Relaxed structures from a DFT study of AlH2(N(CH3)3) adsorbed on Al/Ir-terminated IrAl(110)

They can include metastable forms and reference structures, such as a clean host or a free molecule. Learned potentials proposed many of the starting structures, and made any amorphous part.

A slab (Al33C3H11Ir32N), relaxed in rev-vdW-DF2 with the first 32 atoms held:
80
Lattice="10.4141 0 0 -3.4714 9.8185 0 0 0 25" pbc="T T F"
Ir 0.868 1.227 6
Al 3.471 1.227 6
Ir 6.075 1.227 6
Al 8.678 1.227 6
Al 0 3.682 6
Ir 2.603 3.682 6
Al 5.207 3.682 6
Ir 7.81 3.682 6
Ir -0.868 6.136 6
Al 1.736 6.136 6
Ir 4.339 6.136 6
Al 6.943 6.136 6
Al -1.736 8.591 6
Ir 0.868 8.591 6
Al 3.471 8.591 6
Ir 6.075 8.591 6
Al 0 0 8.126
Ir 2.603 0 8.126
Al 5.207 0 8.126
Ir 7.81 0 8.126
Ir -0.868 2.455 8.126
Al 1.736 2.455 8.126
Ir 4.339 2.455 8.126
Al 6.943 2.455 8.126
Al -1.736 4.909 8.126
Ir 0.868 4.909 8.126
Al 3.471 4.909 8.126
Ir 6.075 4.909 8.126
Ir -2.603 7.364 8.126
Al 0 7.364 8.126
Ir 2.603 7.364 8.126
Al 5.207 7.364 8.126
Ir 0.821 1.249 10.227
Ir 6.069 1.231 10.201
Ir 7.856 3.644 10.248
Ir 2.567 3.719 10.227
Ir -0.817 6.106 10.248
Ir 4.334 6.144 10.196
Ir 0.862 8.595 10.201
Ir 6.066 8.594 10.196
Al 3.47 1.228 10.274
Al 8.648 1.195 10.27
Al 0.003 3.68 10.291
Al 5.208 3.683 10.265
Al 6.938 6.14 10.272
Al 1.756 6.176 10.27
Al -1.736 8.59 10.265
Al 3.464 8.596 10.26
Ir 2.581 -0.001 12.282
Ir 4.333 2.477 12.282
Ir 6.032 4.917 12.284
Ir 2.615 7.422 12.29
Ir 7.789 7.402 12.284
Ir 4.288 9.789 12.29
Al 1.801 2.408 12.375
Al 8.54 5.007 12.382
Al 6.877 2.445 12.504
Ir 9.49 2.416 12.456
Al 3.509 4.94 12.461
Ir 0.886 4.975 12.457
Al -0.013 7.429 12.504
Al 6.926 9.773 12.461
Al 5.168 0.027 12.561
Al 5.203 7.367 12.557
H -0.586 1.713 13.908
H 1.658 4.892 13.911
Al -0.296 3.891 14.194
H 1.081 1.814 15.81
H 2.115 3.27 15.818
N 0.042 3.644 16.144
H 9.107 2.01 16.277
C 1.253 2.784 16.297
H 1.139 5.455 16.297
H 8.385 3.608 16.616
H -0.61 5.608 16.624
C 9.274 2.98 16.763
C 0.275 4.975 16.774
H 1.462 2.631 17.368
H -0.959 2.835 17.84
H 0.464 4.845 17.852

A slab (Al33C3H11Ir32N), relaxed in rev-vdW-DF2 with the first 32 atoms held:
80
Lattice="10.4141 0 0 -3.4714 9.8185 0 0 0 25" pbc="T T F"
Ir 0.868 1.227 6
Al 3.471 1.227 6
Ir 6.075 1.227 6
Al 8.678 1.227 6
Al 0 3.682 6
Ir 2.603 3.682 6
Al 5.207 3.682 6
Ir 7.81 3.682 6
Ir -0.868 6.136 6
Al 1.736 6.136 6
Ir 4.339 6.136 6
Al 6.943 6.136 6
Al -1.736 8.591 6
Ir 0.868 8.591 6
Al 3.471 8.591 6
Ir 6.075 8.591 6
Al 0 0 8.126
Ir 2.603 0 8.126
Al 5.207 0 8.126
Ir 7.81 0 8.126
Ir -0.868 2.455 8.126
Al 1.736 2.455 8.126
Ir 4.339 2.455 8.126
Al 6.943 2.455 8.126
Al -1.736 4.909 8.126
Ir 0.868 4.909 8.126
Al 3.471 4.909 8.126
Ir 6.075 4.909 8.126
Ir -2.603 7.364 8.126
Al 0 7.364 8.126
Ir 2.603 7.364 8.126
Al 5.207 7.364 8.126
Ir 0.91 1.199 10.229
Ir 6.068 1.232 10.197
Ir 2.609 3.677 10.197
Ir 7.809 3.684 10.199
Ir -0.886 6.141 10.201
Ir 4.341 6.137 10.199
Ir 0.827 8.624 10.225
Ir 6.089 8.575 10.206
Al 3.483 1.245 10.3
Al 8.678 1.23 10.278
Al 0.003 3.679 10.259
Al 5.211 3.689 10.269
Al 1.739 6.138 10.278
Al 6.932 6.123 10.278
Al -1.745 8.578 10.308
Al 3.469 8.593 10.26
Ir -0.854 2.483 12.273
Ir 4.367 2.497 12.29
Ir 0.86 4.885 12.273
Ir 6.071 4.907 12.29
Ir 2.624 7.388 12.275
Ir 4.314 9.806 12.273
Al 10.335 0.035 12.415
Al 0.038 7.317 12.396
Ir -2.594 7.37 12.378
Ir 2.628 0.008 12.488
Al 5.223 0.016 12.5
Al 1.745 2.47 12.502
Al 6.97 2.454 12.524
Al -1.74 4.921 12.53
Al 3.46 4.937 12.521
Al 5.223 7.37 12.554
H 2.727 0.308 14.106
Al -1.988 8.54 14.441
H 0.076 6.114 15.069
H 1.047 7.604 15.196
H -2.991 9.322 15.431
C 0.321 6.966 15.719
H 8.272 6.018 16.044
N -0.906 7.74 16.031
H 0.184 9.512 16.425
H 0.775 6.59 16.652
C -1.878 6.845 16.716
C -0.545 8.866 16.931
H 7.63 7.415 16.962
H -1.444 9.447 17.165
H -1.429 6.442 17.639
H -0.098 8.472 17.86

A slab (Al33C3H11Ir32N), relaxed in rev-vdW-DF2 with the first 32 atoms held:
80
Lattice="10.4141 0 0 -3.4714 9.8185 0 0 0 25" pbc="T T F"
Ir 0.868 1.227 6
Al 3.471 1.227 6
Ir 6.075 1.227 6
Al 8.678 1.227 6
Al 0 3.682 6
Ir 2.603 3.682 6
Al 5.207 3.682 6
Ir 7.81 3.682 6
Ir -0.868 6.136 6
Al 1.736 6.136 6
Ir 4.339 6.136 6
Al 6.943 6.136 6
Al -1.736 8.591 6
Ir 0.868 8.591 6
Al 3.471 8.591 6
Ir 6.075 8.591 6
Al 0 0 8.126
Ir 2.603 0 8.126
Al 5.207 0 8.126
Ir 7.81 0 8.126
Ir -0.868 2.455 8.126
Al 1.736 2.455 8.126
Ir 4.339 2.455 8.126
Al 6.943 2.455 8.126
Al -1.736 4.909 8.126
Ir 0.868 4.909 8.126
Al 3.471 4.909 8.126
Ir 6.075 4.909 8.126
Ir -2.603 7.364 8.126
Al 0 7.364 8.126
Ir 2.603 7.364 8.126
Al 5.207 7.364 8.126
Ir 6.12 1.189 10.247
Ir 0.831 1.264 10.228
Ir 2.598 3.689 10.196
Ir 7.862 3.652 10.247
Ir -0.873 6.141 10.201
Ir 4.33 6.139 10.196
Ir 0.862 8.595 10.201
Ir 6.028 8.614 10.228
Al 3.472 1.228 10.265
Al 8.681 1.225 10.291
Al 0.021 3.722 10.27
Al 5.201 3.686 10.272
Al 1.728 6.142 10.26
Al 6.942 6.136 10.266
Al -1.738 8.593 10.274
Al 3.441 8.558 10.27
Ir 2.597 0.022 12.282
Ir 4.294 2.463 12.284
Ir 6.052 4.949 12.284
Ir 0.879 4.968 12.29
Ir 2.552 7.334 12.29
Ir 7.788 7.363 12.282
Al 6.802 2.554 12.375
Al -3.406 9.772 12.379
Ir -0.85 2.521 12.456
Al 1.772 2.486 12.462
Al -1.749 4.974 12.503
Al 5.19 7.319 12.462
Al 1.67 9.809 12.503
Ir 4.283 9.78 12.456
Al 3.467 4.912 12.558
Al -0.039 7.391 12.561
H -0.093 2.434 13.919
H 4.617 9.095 13.919
Al 8.368 1.446 14.188
H 0.291 0.887 15.93
H 6.202 9.248 15.929
N 8.622 1.267 16.154
H -0.704 3.086 16.287
H 3.798 9.454 16.288
C 9.825 0.416 16.389
H 6.531 1.244 16.526
H 7.948 3.247 16.527
C 7.412 0.625 16.742
C 8.826 2.622 16.742
H 9.988 0.299 17.472
H 7.541 0.525 17.832
H 8.965 2.533 17.831

A slab (Al33C3H11Ir32N), relaxed in rev-vdW-DF2 with the first 32 atoms held:
80
Lattice="10.4141 0 0 -3.4714 9.8185 0 0 0 25" pbc="T T F"
Ir 0.868 1.227 6
Al 3.471 1.227 6
Ir 6.075 1.227 6
Al 8.678 1.227 6
Al 0 3.682 6
Ir 2.603 3.682 6
Al 5.207 3.682 6
Ir 7.81 3.682 6
Ir -0.868 6.136 6
Al 1.736 6.136 6
Ir 4.339 6.136 6
Al 6.943 6.136 6
Al -1.736 8.591 6
Ir 0.868 8.591 6
Al 3.471 8.591 6
Ir 6.075 8.591 6
Al 0 0 8.126
Ir 2.603 0 8.126
Al 5.207 0 8.126
Ir 7.81 0 8.126
Ir -0.868 2.455 8.126
Al 1.736 2.455 8.126
Ir 4.339 2.455 8.126
Al 6.943 2.455 8.126
Al -1.736 4.909 8.126
Ir 0.868 4.909 8.126
Al 3.471 4.909 8.126
Ir 6.075 4.909 8.126
Ir -2.603 7.364 8.126
Al 0 7.364 8.126
Ir 2.603 7.364 8.126
Al 5.207 7.364 8.126
Ir 0.873 1.223 10.196
Ir 6.035 1.254 10.226
Ir 2.645 3.65 10.225
Ir 7.797 3.698 10.207
Ir -0.871 6.136 10.2
Ir 4.357 6.132 10.201
Ir 0.862 8.595 10.197
Ir 6.076 8.59 10.198
Al 3.46 1.209 10.297
Al 8.678 1.225 10.277
Al 0.002 3.682 10.264
Al 5.217 3.694 10.309
Al 1.731 6.134 10.278
Al 6.953 6.148 10.278
Al -1.741 8.584 10.27
Al 3.467 8.594 10.262
Ir -0.847 2.465 12.274
Ir 0.849 4.891 12.28
Ir -2.602 7.365 12.29
Ir 2.606 7.383 12.277
Ir -0.896 9.777 12.288
Ir 4.325 9.795 12.274
Al 7.014 2.425 12.425
Ir 6.064 4.901 12.38
Al 3.431 4.954 12.4
Al 10.387 0 12.525
Al 1.716 2.439 12.491
Ir 4.308 2.448 12.48
Al 0.008 7.338 12.525
Al 5.211 7.356 12.512
Al 1.728 9.803 12.497
Al 8.662 4.902 12.556
H 4.287 2.09 14.086
Al 5.407 3.771 14.457
H 3.532 6.349 14.995
H 2.303 4.286 15.101
H 6.381 2.967 15.448
H 5.097 6.52 15.84
C 4.095 6.074 15.899
C 2.843 4.006 16.017
N 4.21 4.594 16
H 2.911 2.912 16.073
H 3.566 6.466 16.785
H 2.288 4.386 16.892
C 4.884 4.266 17.285
H 5.897 4.687 17.288
H 4.961 3.178 17.395
H 4.302 4.69 18.12

A slab (Al33C3H11Ir32N), relaxed in rev-vdW-DF2 with the first 32 atoms held:
80
Lattice="10.4141 0 0 -3.4714 9.8185 0 0 0 25" pbc="T T F"
Ir 0.868 1.227 6
Al 3.471 1.227 6
Ir 6.075 1.227 6
Al 8.678 1.227 6
Al 0 3.682 6
Ir 2.603 3.682 6
Al 5.207 3.682 6
Ir 7.81 3.682 6
Ir -0.868 6.136 6
Al 1.736 6.136 6
Ir 4.339 6.136 6
Al 6.943 6.136 6
Al -1.736 8.591 6
Ir 0.868 8.591 6
Al 3.471 8.591 6
Ir 6.075 8.591 6
Al 0 0 8.126
Ir 2.603 0 8.126
Al 5.207 0 8.126
Ir 7.81 0 8.126
Ir -0.868 2.455 8.126
Al 1.736 2.455 8.126
Ir 4.339 2.455 8.126
Al 6.943 2.455 8.126
Al -1.736 4.909 8.126
Ir 0.868 4.909 8.126
Al 3.471 4.909 8.126
Ir 6.075 4.909 8.126
Ir -2.603 7.364 8.126
Al 0 7.364 8.126
Ir 2.603 7.364 8.126
Al 5.207 7.364 8.126
Ir 0.874 1.224 10.198
Ir 6.032 1.255 10.225
Ir 2.644 3.652 10.228
Ir 7.802 3.697 10.2
Ir -0.869 6.137 10.198
Ir 4.359 6.129 10.207
Ir 0.862 8.595 10.196
Ir 6.075 8.588 10.2
Al 3.458 1.21 10.298
Al 8.679 1.224 10.278
Al 0.005 3.678 10.263
Al 5.215 3.695 10.309
Al 1.734 6.135 10.277
Al 6.951 6.15 10.277
Al -1.741 8.584 10.27
Al 3.47 8.592 10.263
Ir -0.851 2.464 12.279
Ir 0.85 4.889 12.274
Ir -2.604 7.365 12.29
Ir 2.606 7.387 12.273
Ir -0.898 9.778 12.288
Ir 4.328 9.795 12.277
Al 7 2.437 12.397
Ir 6.071 4.897 12.378
Al 3.42 4.967 12.427
Al 10.387 -0.001 12.524
Al 1.722 2.442 12.501
Ir 4.339 2.428 12.483
Al 8.669 4.909 12.512
Al 0.009 7.339 12.525
Al 1.726 9.795 12.487
Al 5.205 7.347 12.556
H 4.076 2.247 14.101
Al 5.225 3.9 14.456
H 7.071 1.29 14.983
H 8.315 3.333 15.099
H 4.168 4.584 15.452
H 5.544 1.106 15.895
C 6.539 1.569 15.905
N 6.406 3.048 15.995
C 7.767 3.651 15.997
H 7.688 4.747 15.999
H 7.111 1.196 16.772
H 8.319 3.318 16.893
H 4.734 2.946 17.299
C 5.741 3.378 17.284
H 5.653 4.465 17.387
H 6.337 2.968 18.116

A slab (Al33C3H11Ir32N), relaxed in rev-vdW-DF2 with the first 32 atoms held:
80
Lattice="10.4141 0 0 -3.4714 9.8185 0 0 0 25" pbc="T T F"
Ir 0.868 1.227 6
Al 3.471 1.227 6
Ir 6.075 1.227 6
Al 8.678 1.227 6
Al 0 3.682 6
Ir 2.603 3.682 6
Al 5.207 3.682 6
Ir 7.81 3.682 6
Ir -0.868 6.136 6
Al 1.736 6.136 6
Ir 4.339 6.136 6
Al 6.943 6.136 6
Al -1.736 8.591 6
Ir 0.868 8.591 6
Al 3.471 8.591 6
Ir 6.075 8.591 6
Al 0 0 8.126
Ir 2.603 0 8.126
Al 5.207 0 8.126
Ir 7.81 0 8.126
Ir -0.868 2.455 8.126
Al 1.736 2.455 8.126
Ir 4.339 2.455 8.126
Al 6.943 2.455 8.126
Al -1.736 4.909 8.126
Ir 0.868 4.909 8.126
Al 3.471 4.909 8.126
Ir 6.075 4.909 8.126
Ir -2.603 7.364 8.126
Al 0 7.364 8.126
Ir 2.603 7.364 8.126
Al 5.207 7.364 8.126
Ir 0.867 1.227 10.196
Ir 6.078 1.227 10.198
Ir 2.607 3.686 10.209
Ir 7.811 3.681 10.194
Ir -0.868 6.136 10.2
Ir 4.319 6.144 10.204
Ir 0.884 8.583 10.197
Ir 6.075 8.593 10.201
Al 3.47 1.222 10.267
Al 8.681 1.232 10.275
Al -0.001 3.675 10.268
Al 5.202 3.685 10.281
Al 1.735 6.125 10.298
Al 6.938 6.136 10.267
Al -1.733 8.592 10.277
Al 3.478 8.602 10.272
Ir 2.603 0.009 12.275
Ir 7.818 0.009 12.28
Ir 4.333 2.433 12.277
Ir -0.867 2.461 12.283
Ir 0.851 4.884 12.288
Ir 6.076 4.916 12.27
Ir 2.577 7.355 12.344
Ir 7.802 7.359 12.279
Al 0.009 0.009 12.512
Al 1.734 2.451 12.53
Al 6.944 2.461 12.5
Al 8.668 4.906 12.527
Al 5.176 7.341 12.454
Al -0.017 7.384 12.481
Al 1.728 9.794 12.514
Al 3.519 4.863 12.742
H 3.333 5.009 14.563
Al 2.304 6.401 14.595
H 4.832 8.384 15.047
H 1.012 6.132 15.509
H 5.307 6.716 15.508
H 2.72 9.263 15.619
C 4.789 7.627 15.843
N 3.371 7.319 16.143
C 2.656 8.576 16.474
H 5.29 8.023 16.743
H 1.601 8.348 16.679
H 3.852 5.469 17.053
C 3.313 6.392 17.302
H 3.112 9.051 17.36
H 2.266 6.148 17.519
H 3.779 6.865 18.183
